Relaxed structures: PbB2Te4

In PbB2Te4, every Pb atom was replaced by Ge, Sr, Cd or Sn. Each began in the structure of PbB2Te4, and the atoms and the lattice relaxed within its symmetry.

PbB2Te4 (I422), relaxed in PBEsol (Quantum ESPRESSO):
{"group": "I422", "cell": {"a": 7.851, "c": 6.009}, "sites": [["B", "4c", 0, 0.5, 0], ["Pb", "2a", 0, 0, 0], ["Te", "8j", 0.1548, 0.3452, 0.75]]}

SrB2Te4 (I422), relaxed in PBEsol (Quantum ESPRESSO):
{"group": "I422", "cell": {"a": 7.961, "c": 6.033}, "sites": [["B", "4c", 0, 0.5, 0], ["Sr", "2a", 0, 0, 0], ["Te", "8j", 0.1526, 0.3474, 0.75]]}

CdB2Te4 (I422), unstable to distortion according to a learned potential, relaxed in PBEsol (Quantum ESPRESSO):
{"group": "I422", "cell": {"a": 7.613, "c": 5.918}, "sites": [["B", "4c", 0, 0.5, 0], ["Cd", "2a", 0, 0, 0], ["Te", "8j", 0.1607, 0.3393, 0.75]]}

CdB2Te4 (I422), held on the lattice of PbB2Te4, relaxed in PBEsol (Quantum ESPRESSO):
{"group": "I422", "cell": {"a": 7.851, "c": 6.009}, "sites": [["B", "4c", 0, 0.5, 0], ["Cd", "2a", 0, 0, 0], ["Te", "8j", 0.1554, 0.3446, 0.75]]}
